Relaxed crystal structures

Hf5ZrN6 (C2/m), relaxed in PBEsol:
{"group": "C2/m", "cell": {"a": 5.525, "b": 9.567, "c": 5.523, "beta": 109.47}, "sites": [["Hf", "2a", 0, 0, 0], ["Hf", "4g", 0, 0.3343, 0], ["Hf", "4h", 0, 0.1662, 0.5], ["Zr", "2d", 0, 0.5, 0.5], ["N", "4i", 0.2459, 0, 0.7529], ["N", "8j", 0.2464, 0.1691, 0.2468]]}
